Relaxed structures: Pnnm CuSe2(010) on I-42m Cu2ZnGeS4(001)

6 cells of CuSe2(010) on 4 of Cu2ZnGeS4(001), with [001] along [110]; the film is strained by −0.4% and −0.9% in the plane and +1.3% along its normal. The learned potential PET-MAD placed the film on the substrate, for up to three pairs of terminations. DFT then relaxed up to 6 Å on each side of the interface, with the rest of the substrate held and the rest of the film rigid, and the same atoms of each slab alone.

The interface (64 Cu, 20 Ge, 80 S, 48 Se and 20 Zn atoms), relaxed in r2SCAN+rVV10:
232
Lattice="5.2623 5.2623 0 -10.5246 10.5246 0 0 0 51.2" pbc="T T F"
Cu -2.64 5.267 6.644
Cu 2.623 5.267 6.644
Cu -7.902 10.529 6.644
Cu -2.64 10.529 6.644
S 1.218 1.538 6.902
S -1.231 3.737 6.901
S -4.044 6.801 6.902
S 1.218 6.801 6.902
S -6.493 8.999 6.901
S -1.231 8.999 6.901
S -4.044 12.063 6.902
S -6.493 14.261 6.901
Zn -0.003 0.003 8.234
Zn -5.266 5.266 8.234
Zn -0.003 5.266 8.234
Zn -5.266 10.528 8.234
Ge -2.634 2.635 8.278
Ge 2.628 2.635 8.278
Ge -7.896 7.897 8.278
Ge -2.634 7.897 8.278
S -3.903 3.926 9.632
S 1.359 3.926 9.632
S -1.363 6.61 9.632
S 3.899 6.61 9.632
S -9.165 9.189 9.632
S -3.903 9.189 9.632
S -6.626 11.872 9.632
S -1.363 11.872 9.632
Cu 0.004 2.632 10.909
Cu -2.63 5.265 10.935
Cu 2.632 5.265 10.935
Cu -5.258 7.895 10.909
Cu 0.004 7.895 10.909
Cu -7.892 10.527 10.935
Cu -2.63 10.527 10.935
Cu -5.258 13.157 10.909
S 1.276 1.276 12.229
S -1.276 3.986 12.229
S 3.986 3.986 12.229
S -3.986 6.538 12.229
S 1.276 6.538 12.229
S -6.538 9.249 12.229
S -1.276 9.249 12.229
S -3.986 11.801 12.229
Ge 0 0 13.574
Zn -2.631 2.631 13.574
Zn 2.631 2.631 13.574
Ge -5.262 5.262 13.574
Ge 0 5.262 13.574
Zn -7.894 7.894 13.574
Zn -2.631 7.894 13.574
Ge -5.262 10.525 13.574
S -1.276 1.276 14.919
S -3.986 3.986 14.919
S 1.276 3.986 14.919
S -6.538 6.538 14.919
S -1.276 6.538 14.919
S -9.249 9.249 14.919
S -3.986 9.249 14.919
S -6.538 11.801 14.919
Cu 0 2.631 16.219
Cu -2.631 5.262 16.219
Cu 2.631 5.262 16.219
Cu -5.262 7.894 16.219
Cu 0 7.894 16.219
Cu -7.894 10.525 16.219
Cu -2.631 10.525 16.219
Cu -5.262 13.156 16.219
S 1.355 1.355 17.519
S -1.355 3.907 17.519
S 3.907 3.907 17.519
S -3.907 6.617 17.519
S 1.355 6.617 17.519
S -6.617 9.17 17.519
S -1.355 9.17 17.519
S -3.907 11.88 17.519
Zn 0 0 18.864
Ge -2.631 2.631 18.864
Ge 2.631 2.631 18.864
Zn -5.262 5.262 18.864
Zn 0 5.262 18.864
Ge -7.894 7.894 18.864
Ge -2.631 7.894 18.864
Zn -5.262 10.525 18.864
S -1.355 1.355 20.21
S -3.907 3.907 20.21
S 1.355 3.907 20.21
S -6.617 6.617 20.21
S -1.355 6.617 20.21
S -9.169 9.17 20.21
S -3.907 9.17 20.21
S -6.617 11.88 20.21
Cu 0 2.631 21.509
Cu -2.631 5.262 21.509
Cu 2.631 5.262 21.509
Cu -5.262 7.894 21.509
Cu 0 7.894 21.509
Cu -7.894 10.525 21.509
Cu -2.631 10.525 21.509
Cu -5.262 13.156 21.509
S 1.276 1.276 22.809
S -1.276 3.986 22.809
S 3.986 3.986 22.809
S -3.986 6.538 22.809
S 1.276 6.538 22.809
S -6.538 9.249 22.809
S -1.276 9.249 22.809
S -3.986 11.801 22.809
Ge 0 0 24.154
Zn -2.631 2.631 24.154
Zn 2.631 2.631 24.154
Ge -5.262 5.262 24.154
Ge 0 5.262 24.154
Zn -7.894 7.894 24.154
Zn -2.631 7.894 24.154
Ge -5.262 10.525 24.154
S -1.276 1.276 25.5
S -3.986 3.986 25.5
S 1.276 3.986 25.5
S -6.538 6.538 25.5
S -1.276 6.538 25.5
S -9.249 9.249 25.5
S -3.986 9.249 25.5
S -6.538 11.801 25.5
Cu 0.025 2.606 26.811
Cu 2.67 5.223 26.799
Cu -2.623 5.254 26.782
Cu -5.293 7.924 26.811
Cu 0.008 7.885 26.802
Cu -7.896 10.527 26.807
Cu -2.68 10.575 26.803
Cu -5.261 13.155 26.825
S -3.903 6.619 28.037
S -1.377 9.189 28.028
S -1.349 3.906 28.062
S 1.379 6.59 28.058
S -6.626 9.198 28.132
S -9.175 11.848 28.13
S -6.611 14.424 28.149
S -3.923 11.891 28.161
Zn 0.007 5.265 29.424
Ge -2.636 7.907 29.382
Ge 2.629 7.889 29.405
Zn -0.013 10.534 29.375
Ge -7.887 7.921 29.505
Zn -5.285 10.526 29.55
Ge -7.897 13.126 29.49
Zn -5.245 15.762 29.553
S -1.24 6.773 30.717
S 1.237 9.059 30.699
S -1.258 1.541 30.826
S 1.226 3.8 30.796
S -6.493 6.694 30.765
S -3.988 8.991 30.8
S -6.591 11.959 30.891
S -3.992 14.3 30.919
Cu 2.819 5.117 31.425
Cu -2.546 5.204 31.427
Cu -2.775 10.626 31.537
Cu -8.295 10.83 31.752
Se 1.076 1.518 33.526
Se 3.59 4.301 33.615
Se -6.042 8.679 33.62
Se 0.138 7.73 33.703
Se -3.435 11.301 33.712
Se -2.513 5.139 33.79
Cu 1.374 3.87 34.526
Cu 4.004 6.511 34.532
Cu -8.28 8.31 34.536
Cu -2.138 7.413 34.594
Cu 0.473 10.011 34.585
Cu -5.707 10.908 34.552
Se -4.605 7.228 34.825
Se -5.453 13.338 34.816
Se -1.02 3.64 34.916
Se -1.94 9.82 34.856
Se 1.534 6.344 34.962
Se -8.111 10.713 34.951
Se 2.012 3.222 36.855
Se 4.65 5.866 36.863
Se -1.506 6.754 36.905
Se 1.123 9.382 36.898
Se -5.013 10.255 36.875
Se -2.377 12.885 36.869
Cu -1.726 4.338 37.536
Cu -6.114 13.989 37.501
Cu 0.902 6.974 37.567
Cu -5.254 7.866 37.56
Cu -2.619 10.495 37.559
Cu -8.755 11.366 37.575
Se 0.658 4.581 38.21
Se 3.292 7.22 38.216
Se -2.877 8.116 38.226
Se -0.238 10.751 38.225
Se -6.363 11.621 38.216
Se -3.744 14.236 38.211
Se 1.088 1.523 40.033
Se 3.72 4.154 40.033
Se -2.42 5.031 40.033
Se 0.211 7.662 40.033
Se -5.928 8.539 40.033
Se -3.297 11.171 40.033
Cu 1.322 3.923 40.759
Cu 3.953 6.554 40.759
Cu -2.186 7.431 40.759
Cu 0.445 10.062 40.759
Cu -5.694 10.939 40.759
Cu -3.063 13.571 40.759
Se -1.084 3.696 41.409
Se 1.547 6.327 41.409
Se -4.592 7.204 41.409
Se -1.961 9.835 41.409
Se -8.1 10.712 41.409
Se -5.469 13.343 41.409
Se 1.94 3.307 43.328
Se 4.572 5.938 43.328
Se -1.568 6.815 43.328
Se 1.063 9.446 43.328
Se -5.076 10.323 43.328
Se -2.445 12.954 43.328
Cu -1.719 4.336 43.713
Cu 0.912 6.967 43.713
Cu -5.227 7.844 43.713
Cu -2.596 10.476 43.713
Cu -8.736 11.353 43.713
Cu -6.105 13.984 43.713
Se 0.557 4.69 44.633
Se 3.189 7.321 44.633
Se -2.951 8.198 44.633
Se -0.32 10.83 44.633
Se -6.459 11.707 44.633
Se -3.828 14.338 44.633

The strained slab of Pnnm CuSe2(010) alone (24 Cu and 48 Se atoms), relaxed in r2SCAN+rVV10:
72
Lattice="5.2623 5.2623 0 -10.5246 10.5246 0 0 0 24" pbc="T T F"
Se 1.01 1.596 6.486
Se 3.642 4.227 6.486
Se -2.498 5.104 6.485
Se 0.133 7.735 6.485
Se -6.006 8.612 6.485
Se -3.375 11.243 6.485
Cu 1.38 3.858 7.391
Cu 4.011 6.489 7.391
Cu -2.128 7.366 7.389
Cu 0.503 9.997 7.389
Cu -5.636 10.874 7.39
Cu -3.005 13.505 7.39
Se -1.069 3.675 7.703
Se 1.562 6.307 7.704
Se -4.577 7.183 7.702
Se -1.946 9.814 7.702
Se -8.085 10.691 7.703
Se -5.454 13.322 7.703
Se 2.015 3.221 9.72
Se 4.647 5.852 9.72
Se -1.493 6.729 9.719
Se 1.139 9.361 9.719
Se -5.001 10.237 9.719
Se -2.37 12.869 9.719
Cu -1.728 4.334 10.389
Cu 0.903 6.965 10.389
Cu -5.237 7.843 10.391
Cu -2.606 10.474 10.392
Cu -8.745 11.351 10.391
Cu -6.114 13.982 10.391
Se 0.654 4.582 11.053
Se 3.286 7.214 11.053
Se -2.854 8.09 11.052
Se -0.222 10.722 11.052
Se -6.362 11.599 11.052
Se -3.731 14.23 11.052
Se 1.098 1.506 12.866
Se 3.729 4.138 12.866
Se -2.41 5.014 12.866
Se 0.221 7.646 12.866
Se -5.918 8.523 12.866
Se -3.287 11.154 12.866
Cu 1.332 3.906 13.592
Cu 3.963 6.538 13.592
Cu -2.177 7.415 13.592
Cu 0.455 10.046 13.592
Cu -5.685 10.923 13.592
Cu -3.054 13.554 13.592
Se -1.074 3.679 14.241
Se 1.557 6.31 14.241
Se -4.582 7.187 14.241
Se -1.951 9.818 14.241
Se -8.091 10.695 14.241
Se -5.46 13.326 14.241
Se 1.95 3.29 16.161
Se 4.581 5.921 16.161
Se -1.558 6.799 16.161
Se 1.073 9.43 16.161
Se -5.066 10.307 16.161
Se -2.435 12.938 16.161
Cu -1.71 4.32 16.545
Cu 0.922 6.951 16.545
Cu -5.218 7.828 16.545
Cu -2.587 10.459 16.545
Cu -8.726 11.336 16.545
Cu -6.095 13.967 16.545
Se 0.567 4.674 17.466
Se 3.198 7.305 17.466
Se -2.941 8.182 17.466
Se -0.31 10.813 17.466
Se -6.449 11.69 17.466
Se -3.818 14.321 17.466
